Relaxed point defects in ZnAl2GeN4 (I-42m)

Each is one defect in a periodic cell, named by the atoms that it adds and removes. Nearby atoms may have rearranged, and its site needn't be the most stable one. Unless it was free, the lattice is the bulk crystal's, which may come from another functional.

O in place of one N atom (Al20Ge10N39OZn10, atomic moments summing to 0.7 μB), relaxed in HSE06:
80
Lattice="-4.4616 0 8.7248 -8.9233 4.4616 0 -6.6925 -6.6925 -4.3624" pbc="T T T"
N -7.875 -5.502 -3.213
N -9.968 -3.429 -3.219
Al -6.678 -4.41 -2.267
Al -13.333 -2.223 -2.271
Al -11.16 -4.468 -2.183
Al -8.924 -2.241 -2.186
Al -11.144 -0.001 -2.197
O -14.407 -1.028 -1.478
N -12.215 -3.26 -1.159
N -7.719 -3.294 -1.156
N -10.11 -1.193 -1.15
N -12.193 1.184 -1.153
N -10.117 -5.65 -1.142
N -5.647 -1.194 -1.146
N -7.744 1.175 -1.144
Zn -8.918 -4.477 0.005
Ge -11.156 -2.235 -0.01
Ge -6.69 -2.237 -0.008
Zn -13.37 0.008 0.011
Zn -8.929 -0.004 0.003
Zn -4.463 -0.02 0.021
Zn -0.011 -0.006 0.004
Ge -11.151 2.231 -0.001
Ge -6.704 2.209 0.008
Ge -15.605 -2.227 0.121
N -10.116 -3.274 1.137
N -5.648 -3.288 1.129
N -12.205 -1.196 1.13
N -7.732 -1.195 1.135
N -10.106 1.195 1.148
N -7.737 3.273 1.146
N -14.572 -3.357 1.222
N -16.731 -1.19 1.222
N -3.26 -1.193 1.159
N -5.656 1.177 1.152
Al -11.156 -4.463 2.181
Al -17.885 -2.25 2.22
Al -13.392 -2.247 2.178
Al -8.924 -2.23 2.17
Al -4.459 -2.236 2.182
Al -15.621 -0.011 2.179
Al -11.155 0.003 2.173
Al -6.697 -0.009 2.184
Al -2.215 0.004 2.204
Al -8.922 2.244 2.201
N -9.987 -5.501 3.241
N -16.82 -3.445 3.23
N -12.343 -3.424 3.221
N -7.873 -3.405 3.203
N -14.417 -1.044 3.205
N -9.964 -1.035 3.198
N -5.503 -1.048 3.214
N -12.339 1.04 3.216
N -7.882 1.039 3.216
N -9.942 3.442 3.253
Ge -8.911 -4.447 4.343
Zn -15.596 -2.248 4.326
Zn -11.159 -2.211 4.331
Ge -13.389 -4.472 4.36
Zn -6.691 -2.231 4.357
Ge -13.385 -0.003 4.356
Ge -8.925 -0.002 4.358
Ge -4.462 -0.005 4.364
Zn -11.146 2.235 4.368
Zn -6.703 2.231 4.365
N -16.752 -1.036 5.446
N -9.951 -3.366 5.455
N -12.347 -1.051 5.503
N -7.873 -1.038 5.5
N -14.423 1.043 5.5
N -9.977 1.022 5.51
N -5.502 1.041 5.505
N -12.352 3.408 5.512
Al -8.914 -2.222 6.532
Al -11.162 -0.014 6.544
Al -6.689 -0.003 6.542
Al -13.389 2.221 6.543
Al -8.94 2.18 6.581
N -5.649 -1.193 7.578
N -7.736 1.151 7.606

Si in place of one Al atom (Al39Ge20N80SiZn20, charge +1), relaxed in r2SCAN:
160
Lattice="8.9233 4.4616 -8.7248 4.4616 -8.9233 -8.7248 -4.4616 8.9233 -8.7248" pbc="T T T"
N 7.879 3.421 -22.958
Zn 6.684 2.231 -21.805
Ge 8.899 4.473 -21.808
Zn 6.682 6.681 -21.799
N 7.876 1.051 -20.667
N 5.5 3.418 -20.659
N 7.871 5.518 -20.66
N 5.514 7.869 -20.672
Al 6.692 0.002 -19.63
Al 4.453 2.233 -19.62
Al 8.923 2.241 -19.64
Al 6.685 4.46 -19.621
Al 4.459 6.688 -19.627
Al 6.692 8.915 -19.63
N 7.74 -1.184 -18.594
N 5.644 1.188 -18.593
N 10.11 1.194 -18.602
N 3.254 3.28 -18.572
N 7.744 3.282 -18.597
N 5.64 5.643 -18.59
N 5.647 10.104 -18.599
Ge 11.165 -2.205 -17.452
Zn 4.464 -0.001 -17.454
Zn 8.923 0.007 -17.46
Ge 2.219 2.207 -17.452
Zn 4.462 8.92 -17.451
Ge 6.686 -2.227 -17.449
Ge 6.7 2.23 -17.449
Zn 4.463 4.458 -17.44
Ge 6.689 6.689 -17.444
N 7.736 -3.272 -16.303
N 1.178 -1.179 -16.3
N 5.639 -1.18 -16.302
N 10.113 -1.185 -16.303
N 3.271 1.189 -16.301
N 7.747 1.182 -16.302
N 5.649 3.275 -16.303
N 3.259 5.627 -16.3
N 7.74 5.645 -16.301
N 5.637 7.734 -16.301
N 3.278 10.106 -16.303
N 12.271 -3.208 -16.244
N 1.113 3.21 -16.243
Al 11.16 -4.453 -15.251
Al 4.45 -2.223 -15.268
Al 8.916 -2.228 -15.269
Al 2.224 0.007 -15.283
Al 6.693 0.001 -15.271
Si 0 2.231 -15.267
Al 4.469 2.231 -15.269
Al 8.935 2.225 -15.268
Al 2.224 4.457 -15.252
Al 6.698 4.458 -15.267
Al 4.455 6.683 -15.267
Al 2.231 8.924 -15.265
Al 6.686 8.92 -15.268
Al 4.46 11.147 -15.267
N 0.978 1.118 -14.29
N -0.979 3.345 -14.29
N 5.501 -3.405 -14.235
N 9.974 -3.407 -14.235
N 3.393 -1.028 -14.234
N 7.875 -1.045 -14.233
N 5.509 1.047 -14.234
N 9.991 1.03 -14.234
N 3.412 3.412 -14.236
N 7.884 3.407 -14.236
N 1.044 5.504 -14.233
N 5.509 5.504 -14.234
N 3.412 7.871 -14.233
N 1.049 9.977 -14.234
N 5.504 9.969 -14.231
Ge 4.458 -4.458 -13.092
Ge 8.918 -4.458 -13.084
Zn 2.227 -2.234 -13.09
Zn 6.688 -2.228 -13.087
Ge 4.46 0.004 -13.088
Ge 8.924 -0.002 -13.087
Zn 2.246 2.243 -13.081
Zn 6.695 2.231 -13.09
Ge 0.025 4.452 -13.082
Ge 4.468 4.463 -13.084
Zn 2.235 6.695 -13.078
Zn 6.692 6.694 -13.089
Ge 0.001 8.93 -13.086
Ge 4.458 8.919 -13.085
N 1.048 -1.022 -11.961
N -1.046 5.486 -11.96
N 5.508 -5.506 -11.946
N 3.413 -3.41 -11.943
N 7.87 -3.415 -11.937
N 5.504 -1.043 -11.94
N 7.879 1.046 -11.941
N 3.409 1.056 -11.948
N 1.055 3.405 -11.938
N 5.514 3.417 -11.938
N 3.422 5.508 -11.933
N 7.878 5.507 -11.945
N 1.045 7.877 -11.941
N 5.51 7.875 -11.937
N -1.05 9.976 -11.938
Al 4.462 -6.692 -10.921
Al 2.229 -4.454 -10.914
Al 6.683 -4.46 -10.905
Al 4.457 -2.227 -10.906
Al 2.232 0.01 -10.904
Al 6.692 0.002 -10.905
Al 0.001 2.231 -10.89
Al 4.464 2.237 -10.903
Al 8.927 2.23 -10.908
Al 2.238 4.464 -10.896
Al 6.701 4.462 -10.906
Al 0 6.686 -10.914
Al 4.469 6.693 -10.895
Al -2.229 8.918 -10.914
N 5.636 -7.745 -9.873
N 3.287 -5.639 -9.874
N 5.636 -3.285 -9.861
N 3.277 -1.176 -9.872
N 7.735 -1.187 -9.871
N 1.186 1.186 -9.865
N 5.648 1.189 -9.869
N -1.186 3.277 -9.867
N 3.283 3.282 -9.865
N 7.748 3.286 -9.862
N 1.18 5.644 -9.872
N -1.185 7.735 -9.875
N 5.669 5.646 -9.848
Zn 4.447 -4.451 -8.731
Ge 2.232 -2.224 -8.727
Ge 6.688 -2.231 -8.722
Zn 0.002 0.001 -8.718
Zn 4.463 0.008 -8.72
Ge 2.233 2.237 -8.718
Ge 6.697 2.234 -8.722
Zn -0.006 4.465 -8.72
Zn 4.46 4.466 -8.715
Ge -2.233 6.69 -8.727
Zn -4.451 8.915 -8.731
N 3.282 -3.28 -7.575
N 1.192 -1.184 -7.575
N 5.645 -1.182 -7.577
N 3.285 1.193 -7.574
N 1.182 3.283 -7.577
N 5.665 3.299 -7.575
N -1.193 5.649 -7.576
Al 2.237 -4.467 -6.558
Al 4.462 -2.222 -6.541
Al 2.236 0.006 -6.542
Al -0.001 2.233 -6.543
Al 4.468 2.243 -6.543
Al 2.225 4.47 -6.544
N 3.417 -1.044 -5.506
N 1.049 1.05 -5.511
N -1.05 3.416 -5.51
N 3.415 3.425 -5.511
Zn 2.234 -2.229 -4.364
Ge 0.004 -0.001 -4.368
Zn 2.233 2.234 -4.37
N 1.049 -1.05 -3.219

Sn in place of one Zn atom (Al20Ge10N40SnZn9, charge +2), loosely relaxed in r2SCAN:
80
Lattice="-4.4616 0 8.7248 -8.9233 4.4616 0 -6.6925 -6.6925 -4.3624" pbc="T T T"
N -7.887 -5.5 -3.209
N -9.97 -3.417 -3.206
Al -11.152 -4.463 -2.17
Al -8.92 -2.222 -2.178
Al -11.143 -0.004 -2.181
Al -6.676 -4.419 -2.138
Al -13.341 -2.217 -2.138
N -14.57 -1.189 -1.161
N -12.202 1.181 -1.156
N -10.11 -5.641 -1.132
N -12.194 -3.286 -1.135
N -7.744 -3.27 -1.14
N -10.107 -1.184 -1.148
N -5.647 -1.183 -1.145
N -7.743 1.18 -1.148
Zn -8.918 -4.454 0
Ge -15.608 -2.233 -0.002
Ge -11.145 -2.224 0.002
Ge -6.693 -2.223 0.008
Zn -13.387 -0.002 0.007
Zn -8.92 -0.015 -0.003
Zn -4.469 -0.009 -0.001
Sn -0.002 -0.002 -0.001
Ge -11.197 2.183 0.029
Ge -6.648 2.183 -0.029
N -14.565 -3.28 1.141
N -10.096 -3.275 1.143
N -5.642 -3.278 1.141
N -16.655 -1.179 1.135
N -12.2 -1.184 1.14
N -7.738 -1.179 1.149
N -3.28 -1.183 1.147
N -10.101 1.178 1.145
N -5.641 1.184 1.156
N -7.727 3.264 1.153
Al -11.169 -4.419 2.14
Al -17.803 -2.248 2.136
Al -13.387 -2.222 2.171
Al -8.921 -2.222 2.177
Al -4.471 -2.237 2.188
Al -15.605 0 2.174
Al -11.158 -0.011 2.187
Al -6.692 -0.007 2.187
Al -2.273 -0.02 2.226
Al -8.94 2.185 2.225
N -9.957 -5.5 3.211
N -16.795 -3.413 3.217
N -12.336 -3.413 3.215
N -7.875 -3.418 3.204
N -14.433 -1.051 3.212
N -9.97 -1.05 3.215
N -5.506 -1.045 3.22
N -12.337 1.047 3.214
N -7.867 1.041 3.228
N -9.967 3.416 3.207
Ge -13.428 -4.419 4.334
Zn -6.688 -2.23 4.349
Ge -8.877 -4.418 4.389
Zn -15.605 -2.226 4.356
Zn -11.155 -2.22 4.361
Ge -13.382 -0.009 4.353
Ge -8.93 -0.009 4.361
Ge -4.466 -0.003 4.366
Zn -11.156 2.215 4.36
Zn -6.69 2.228 4.368
N -9.974 -3.416 5.507
N -16.795 -1.055 5.507
N -12.339 -1.05 5.505
N -7.878 -1.06 5.502
N -14.44 1.04 5.496
N -9.971 1.044 5.507
N -5.504 1.041 5.526
N -12.337 3.416 5.518
Al -8.929 -2.224 6.547
Al -11.153 -0.012 6.535
Al -6.735 0.014 6.502
Al -13.368 2.185 6.496
Al -8.924 2.229 6.526
N -5.657 -1.199 7.571
N -7.745 1.179 7.579

Sn in place of one Zn atom (Al20Ge10N40SnZn9), loosely relaxed in r2SCAN:
80
Lattice="-4.4616 0 8.7248 -8.9233 4.4616 0 -6.6925 -6.6925 -4.3624" pbc="T T T"
Sn -15.428 -2.036 -4.177
N -10.026 -3.351 -3.213
N -8.098 -5.422 -3.126
Al -6.676 -4.468 -2.206
Al -11.155 -4.446 -2.161
Al -13.396 -2.197 -2.218
Al -8.928 -2.218 -2.177
Al -11.133 0.025 -2.18
N -7.732 -3.271 -1.156
N -12.214 -3.247 -1.152
N -10.139 -5.63 -1.089
N -14.55 -1.165 -1.127
N -10.096 -1.153 -1.147
N -5.637 -1.182 -1.137
N -12.167 1.213 -1.13
N -7.722 1.161 -1.149
Zn -13.383 -4.45 -0.016
Zn -8.917 -4.442 0.008
Ge -15.584 -2.223 -0.012
Ge -11.16 -2.192 -0.022
Ge -6.694 -2.229 0
Zn -13.377 0.021 0.012
Zn -8.907 -0.007 0.011
Zn -4.431 -0.028 0.002
Ge -6.628 2.145 -0.004
Ge -11.132 2.231 0.045
N -14.564 -3.283 1.146
N -5.645 -3.269 1.15
N -10.106 -3.22 1.112
N -16.624 -1.176 1.114
N -12.205 -1.172 1.151
N -7.728 -1.181 1.157
N -3.276 -1.201 1.172
N -5.58 1.136 1.159
N -10.098 1.159 1.166
N -7.651 3.064 1.231
Al -11.171 -4.4 2.097
Al -17.799 -2.239 2.097
Al -13.393 -2.216 2.176
Al -8.918 -2.228 2.187
Al -4.469 -2.242 2.196
Al -15.622 0.012 2.182
Al -11.156 -0.015 2.197
Al -6.674 -0.013 2.195
Al -2.304 -0.002 2.246
Al -8.918 2.151 2.238
N -9.89 -5.42 2.967
N -16.808 -3.419 3.209
N -12.351 -3.413 3.215
N -7.883 -3.414 3.231
N -9.964 -1.051 3.229
N -5.503 -1.059 3.236
N -14.432 -1.03 3.212
N -12.336 1.041 3.221
N -9.955 3.417 3.202
N -7.859 1.002 3.259
Zn -15.638 -2.195 4.344
Ge -8.96 -4.478 4.378
Ge -13.474 -4.402 4.359
Zn -11.161 -2.226 4.36
Zn -6.699 -2.241 4.364
Ge -13.389 0.007 4.372
Ge -8.909 -0.032 4.393
Ge -4.481 -0.003 4.391
Zn -11.146 2.213 4.353
N -9.969 -3.361 5.511
N -7.844 -1.051 5.548
N -16.76 -1.018 5.506
N -12.341 -1.047 5.506
N -9.969 1.035 5.508
N -14.414 1.077 5.526
N -5.531 1.056 5.515
N -12.327 3.397 5.5
Al -11.148 -0.02 6.536
Al -8.929 2.229 6.526
Al -8.91 -2.221 6.561
Al -6.687 0.024 6.564
Al -13.35 2.231 6.558
N -7.759 1.191 7.573
N -5.569 -1.118 7.663

Sn in place of one Zn atom (Al20Ge10N40SnZn9, charge -2), loosely relaxed in r2SCAN:
80
Lattice="-4.4616 0 8.7248 -8.9233 4.4616 0 -6.6925 -6.6925 -4.3624" pbc="T T T"
N -9.977 -3.421 -3.265
N -8.003 -5.266 -2.885
Al -11.131 -4.47 -2.205
Al -8.93 -2.266 -2.198
Al -13.334 -2.218 -2.178
Al -6.661 -4.38 -2.072
Al -11.136 0.019 -2.144
N -12.173 -3.284 -1.151
N -7.72 1.167 -1.164
N -10.128 -5.669 -1.143
N -7.742 -3.213 -1.075
N -14.539 -1.189 -1.139
N -10.096 -1.208 -1.141
N -5.645 -1.191 -1.149
N -12.192 1.19 -1.098
Zn -8.939 -4.476 -0.022
Ge -11.136 -2.261 0.019
Ge -15.61 -2.239 -0.012
Ge -6.685 -2.194 0.04
Zn -13.364 0.015 0.007
Zn -8.914 -0.021 -0.013
Zn -4.483 -0.007 0
Sn -0.403 -0.003 -0.013
Ge -6.65 2.224 -0.024
Ge -11.063 2.313 0.05
N -14.566 -3.297 1.129
N -16.655 -1.182 1.12
N -12.21 -1.206 1.133
N -10.1 1.1 1.138
N -5.644 1.168 1.147
N -7.636 3.298 1.122
N -10.119 -3.323 1.187
N -5.66 -3.292 1.157
N -7.745 -1.171 1.179
N -3.369 -1.19 1.164
Al -8.976 2.297 2.077
Al -17.818 -2.242 2.15
Al -13.391 -2.248 2.157
Al -8.931 -2.247 2.189
Al -4.497 -2.246 2.194
Al -15.635 -0.006 2.177
Al -11.159 -0.034 2.162
Al -6.704 0.018 2.198
Al -2.225 -0.039 2.177
Al -11.201 -4.536 2.264
N -9.852 -5.516 3.219
N -16.788 -3.419 3.179
N -12.335 -3.358 3.216
N -7.857 -3.396 3.227
N -14.449 -1.078 3.171
N -9.982 -1.064 3.21
N -5.539 -1.06 3.234
N -12.344 1.017 3.194
N -7.915 1.089 3.169
N -9.973 3.397 3.247
Ge -13.315 -4.533 4.319
Ge -13.38 -0.073 4.316
Ge -8.938 0.016 4.322
Zn -11.161 2.212 4.335
Zn -6.7 2.233 4.315
Ge -8.876 -4.458 4.384
Zn -15.618 -2.245 4.358
Zn -11.134 -2.249 4.373
Zn -6.693 -2.223 4.408
Ge -4.483 -0.001 4.356
N -14.418 0.954 5.439
N -9.94 -3.411 5.533
N -12.33 -1.077 5.503
N -16.758 -1.034 5.527
N -7.911 -1.012 5.48
N -9.996 1.038 5.481
N -5.526 1.067 5.46
N -12.326 3.406 5.484
Al -13.356 2.136 6.427
Al -11.144 -0.025 6.529
Al -6.685 0.035 6.532
Al -8.942 2.219 6.512
Al -8.88 -2.219 6.565
N -5.779 -1.44 7.218
N -7.819 1.176 7.564

Sn in place of one Zn atom (Al20Ge10N40SnZn9, charge -1, atomic moments summing to 0.5 μB), loosely relaxed in r2SCAN:
80
Lattice="-4.4616 0 8.7248 -8.9233 4.4616 0 -6.6925 -6.6925 -4.3624" pbc="T T T"
N -10.016 -3.378 -3.237
N -8.017 -5.256 -2.972
Al -11.145 -4.465 -2.185
Al -13.335 -2.222 -2.164
Al -8.932 -2.24 -2.182
Al -11.145 0.004 -2.166
Al -6.682 -4.378 -2.098
N -14.563 -1.188 -1.156
N -7.719 1.166 -1.161
N -10.12 -5.664 -1.141
N -12.177 -3.281 -1.133
N -7.747 -3.217 -1.083
N -10.103 -1.19 -1.137
N -5.639 -1.188 -1.148
N -12.226 1.159 -1.128
Zn -8.934 -4.469 -0.012
Ge -15.614 -2.239 -0.012
Ge -11.136 -2.246 0.019
Ge -6.685 -2.196 0.036
Zn -13.389 -0.006 0.006
Zn -8.911 -0.011 -0.01
Zn -4.456 -0.016 -0.005
Sn -0.288 -0.037 0.023
Ge -11.135 2.231 0
Ge -6.634 2.201 -0.021
N -14.564 -3.294 1.126
N -16.658 -1.184 1.127
N -12.208 -1.197 1.138
N -3.312 -1.201 1.144
N -10.106 1.137 1.13
N -5.619 1.152 1.146
N -10.114 -3.306 1.178
N -5.651 -3.285 1.154
N -7.743 -1.168 1.174
N -7.607 3.249 1.16
Al -8.95 2.267 2.117
Al -11.183 -4.503 2.22
Al -17.819 -2.249 2.151
Al -13.39 -2.246 2.155
Al -8.926 -2.239 2.186
Al -4.476 -2.243 2.187
Al -15.628 -0.003 2.174
Al -11.158 -0.021 2.165
Al -6.693 0.009 2.195
Al -2.225 -0.016 2.174
N -9.885 -5.51 3.21
N -16.783 -3.428 3.184
N -12.345 -3.39 3.214
N -7.862 -3.401 3.222
N -14.444 -1.074 3.174
N -9.982 -1.058 3.204
N -5.52 -1.06 3.224
N -12.338 1.025 3.201
N -7.903 1.069 3.182
N -9.974 3.403 3.232
Zn -15.641 -2.22 4.346
Ge -13.38 -0.06 4.32
Ge -8.937 0.005 4.329
Zn -11.155 2.214 4.345
Zn -6.695 2.225 4.329
Ge -13.394 -4.441 4.359
Ge -8.892 -4.449 4.378
Zn -11.147 -2.242 4.36
Zn -6.688 -2.229 4.387
Ge -4.472 -0.006 4.36
N -14.426 0.966 5.448
N -9.96 -3.407 5.517
N -12.332 -1.071 5.501
N -16.782 -1.035 5.519
N -7.907 -1.029 5.481
N -9.981 1.036 5.49
N -5.519 1.051 5.481
N -12.333 3.399 5.496
Al -13.366 2.137 6.448
Al -8.906 -2.225 6.547
Al -11.143 -0.023 6.529
Al -6.699 0.009 6.519
Al -8.924 2.217 6.515
N -5.782 -1.426 7.288
N -7.765 1.184 7.577

Sn in place of one Zn atom (Al40Ge20N80SnZn19, charge +1, atomic moments summing to 0.7 μB), relaxed in r2SCAN:
160
Lattice="8.9233 4.4616 -8.7248 4.4616 -8.9233 -8.7248 -4.4616 8.9233 -8.7248" pbc="T T T"
N 7.877 3.415 -22.969
Zn 6.684 2.227 -21.81
Zn 6.689 6.696 -21.804
N 7.873 1.049 -20.668
N 5.511 3.42 -20.669
N 7.877 5.508 -20.672
N 5.505 7.876 -20.665
Al 6.69 0.004 -19.631
Al 11.147 0.012 -19.636
Al 4.473 2.237 -19.634
Al 8.918 2.234 -19.634
Al 6.694 4.465 -19.631
Al 4.463 6.694 -19.625
N 7.734 -1.182 -18.598
N 5.646 1.188 -18.596
N 10.101 1.188 -18.6
N 3.298 3.299 -18.596
N 7.738 3.281 -18.597
N 5.652 5.65 -18.596
N 5.649 10.1 -18.596
Ge 11.099 -2.18 -17.462
Zn 4.474 0.004 -17.451
Zn 8.901 0.021 -17.461
Sn 0.006 0.009 -17.433
Ge 6.69 2.239 -17.449
Ge 2.274 2.276 -17.436
Zn 4.477 4.479 -17.438
Ge 2.23 6.692 -17.446
Ge 6.7 6.692 -17.449
Zn 4.467 8.91 -17.447
N 7.739 -3.279 -16.306
N 5.645 -1.182 -16.307
N 10.078 -1.157 -16.301
N 3.283 1.184 -16.303
N 7.732 1.192 -16.301
N 1.181 3.283 -16.304
N 5.648 3.284 -16.298
N 3.279 5.649 -16.299
N 7.743 5.646 -16.3
N 5.651 7.738 -16.302
N 3.28 10.1 -16.303
N 12.115 -3.202 -16.232
N 1.259 -1.266 -16.236
Al 4.476 -2.234 -15.269
Al 8.908 -2.227 -15.267
Al 6.69 0.003 -15.272
Al 11.145 0.013 -15.264
Al 4.472 2.236 -15.263
Al 8.919 2.233 -15.267
Al 2.232 4.474 -15.265
Al 6.695 4.466 -15.264
Al 4.465 6.694 -15.267
Al 2.229 8.909 -15.264
Al 11.104 -4.47 -15.222
Al 2.275 0.007 -15.227
Al 0.005 2.275 -15.226
Al 4.454 11.105 -15.223
N 5.517 -3.413 -14.237
N 9.949 -3.403 -14.219
N 3.432 -1.058 -14.222
N 7.867 -1.047 -14.236
N 1.046 1.045 -14.244
N 5.508 1.046 -14.232
N 9.964 1.052 -14.228
N -1.058 3.434 -14.219
N 3.41 3.415 -14.241
N 7.875 3.416 -14.226
N 1.046 5.511 -14.232
N 5.51 5.511 -14.23
N 3.416 7.872 -14.231
N 5.518 9.949 -14.217
N 1.052 9.969 -14.242
Ge 8.91 -4.459 -13.076
Ge 4.464 -4.449 -13.095
Zn 2.233 -2.234 -13.08
Zn 6.692 -2.23 -13.085
Ge -0.001 0 -13.086
Ge 4.472 -0.002 -13.078
Ge 8.92 -0.01 -13.094
Zn 2.238 2.234 -13.086
Zn 6.688 2.229 -13.093
Ge 0.003 4.471 -13.078
Ge 4.451 4.464 -13.095
Zn 2.231 6.691 -13.087
Zn 6.687 6.7 -13.087
Ge 0.012 8.919 -13.097
Ge 4.457 8.912 -13.076
N 5.518 -5.49 -11.952
N 5.492 3.407 -11.951
N -1.027 9.978 -11.955
N 3.416 -3.415 -11.94
N 7.873 -3.408 -11.933
N 5.51 -1.053 -11.934
N 1.044 -1.048 -11.947
N 3.411 1.042 -11.944
N 7.866 1.032 -11.949
N 1.049 3.412 -11.943
N -1.046 5.512 -11.932
N 3.411 5.506 -11.942
N 7.876 5.508 -11.931
N 1.05 7.876 -11.942
N 5.506 7.872 -11.931
Al 4.452 -6.646 -10.951
Al -2.184 8.914 -10.952
Al 6.694 -4.449 -10.903
Al 4.459 -2.232 -10.901
Al 2.228 -0.004 -10.907
Al 6.69 -0.013 -10.903
Al 0.004 2.226 -10.91
Al 4.45 2.225 -10.908
Al 8.934 2.186 -10.946
Al -2.224 4.448 -10.912
Al 2.232 4.456 -10.907
Al 6.649 4.471 -10.946
Al 0.014 6.689 -10.91
Al 4.447 6.694 -10.91
N 5.714 -7.672 -9.946
N 3.274 -5.641 -9.872
N 5.642 -3.278 -9.866
N 3.271 -1.187 -9.871
N 7.74 -1.184 -9.865
N 1.184 1.18 -9.873
N 5.628 1.166 -9.871
N 7.683 3.22 -9.926
N -1.178 3.273 -9.876
N 3.277 3.273 -9.87
N 1.188 5.643 -9.874
N 5.637 5.644 -9.87
N -1.177 7.739 -9.87
Zn 4.454 -4.45 -8.723
Ge 2.223 -2.231 -8.725
Zn -0.001 0 -8.724
Zn 4.445 -0.017 -8.714
Ge 2.231 2.223 -8.724
Ge 6.649 2.187 -8.708
Zn 0.021 4.441 -8.736
Zn 4.448 4.457 -8.725
Ge -2.178 6.64 -8.738
Ge 2.23 6.692 -8.726
N 3.271 -3.277 -7.578
N 1.18 -1.184 -7.576
N 5.643 -1.188 -7.575
N 3.275 1.178 -7.573
N 1.189 3.269 -7.576
N 5.638 3.277 -7.577
N -1.157 5.619 -7.576
Al 4.457 -2.234 -6.543
Al 2.228 -0.005 -6.54
Al 0.004 2.228 -6.541
Al 4.45 2.224 -6.537
Al -2.223 4.448 -6.539
Al 2.232 4.459 -6.547
N 3.413 -1.051 -5.506
N 1.048 1.044 -5.501
N -1.041 3.41 -5.503
N 3.414 3.416 -5.508
Zn 2.235 -2.239 -4.363
Ge 0 -0.001 -4.362
Zn 2.234 2.233 -4.368
N 1.046 -1.048 -3.206

Sn in place of one Zn atom (Al20Ge10N40SnZn9, charge +2), loosely relaxed in HSE06:
80
Lattice="-4.4616 0 8.7248 -8.9233 4.4616 0 -6.6925 -6.6925 -4.3624" pbc="T T T"
N -7.884 -5.502 -3.218
N -9.964 -3.424 -3.208
Al -11.154 -4.462 -2.173
Al -8.921 -2.222 -2.179
Al -11.142 -0.005 -2.18
Al -6.674 -4.418 -2.139
Al -13.34 -2.214 -2.137
N -14.574 -1.191 -1.158
N -12.194 1.189 -1.156
N -10.115 -5.645 -1.134
N -12.191 -3.283 -1.134
N -7.741 -3.268 -1.141
N -10.109 -1.187 -1.144
N -5.652 -1.188 -1.143
N -7.737 1.184 -1.145
Zn -8.92 -4.454 -0.001
Ge -15.607 -2.232 -0.003
Ge -11.148 -2.223 0
Ge -6.691 -2.226 0.006
Zn -13.384 0 0.007
Zn -8.92 -0.013 0.002
Zn -4.47 -0.008 -0.002
Ge -11.194 2.187 0.029
Ge -6.652 2.189 -0.029
Sn -8.917 4.455 0.001
N -14.571 -3.274 1.141
N -10.102 -3.269 1.139
N -5.647 -3.275 1.14
N -16.652 -1.184 1.134
N -12.196 -1.188 1.14
N -7.732 -1.186 1.146
N -3.275 -1.185 1.145
N -10.107 1.184 1.146
N -5.651 1.19 1.154
N -7.727 3.264 1.15
Al -11.171 -4.417 2.138
Al -17.803 -2.25 2.136
Al -13.387 -2.221 2.172
Al -8.921 -2.223 2.177
Al -4.47 -2.238 2.187
Al -15.605 -0.002 2.175
Al -11.159 -0.01 2.189
Al -6.693 -0.01 2.187
Al -2.272 -0.021 2.227
Al -8.941 2.185 2.227
N -9.961 -5.501 3.214
N -16.799 -3.418 3.218
N -12.341 -3.418 3.217
N -7.883 -3.426 3.206
N -14.43 -1.048 3.215
N -9.966 -1.047 3.216
N -5.501 -1.043 3.222
N -12.342 1.043 3.217
N -7.872 1.035 3.228
N -9.962 3.421 3.21
Ge -13.426 -4.42 4.334
Zn -6.689 -2.233 4.35
Ge -8.881 -4.424 4.387
Zn -15.606 -2.227 4.359
Zn -11.156 -2.22 4.36
Ge -13.384 -0.009 4.353
Ge -8.931 -0.009 4.361
Ge -4.466 -0.003 4.364
Zn -11.155 2.216 4.36
Zn -6.693 2.23 4.367
N -9.968 -3.42 5.504
N -7.884 -1.057 5.499
N -16.8 -1.049 5.506
N -12.344 -1.045 5.503
N -14.434 1.037 5.497
N -9.965 1.04 5.505
N -5.499 1.036 5.523
N -12.343 3.421 5.516
Al -8.93 -2.224 6.548
Al -11.152 -0.012 6.534
Al -6.736 0.015 6.499
Al -13.365 2.186 6.499
Al -8.923 2.228 6.528
N -5.656 -1.195 7.578
N -7.738 1.183 7.581
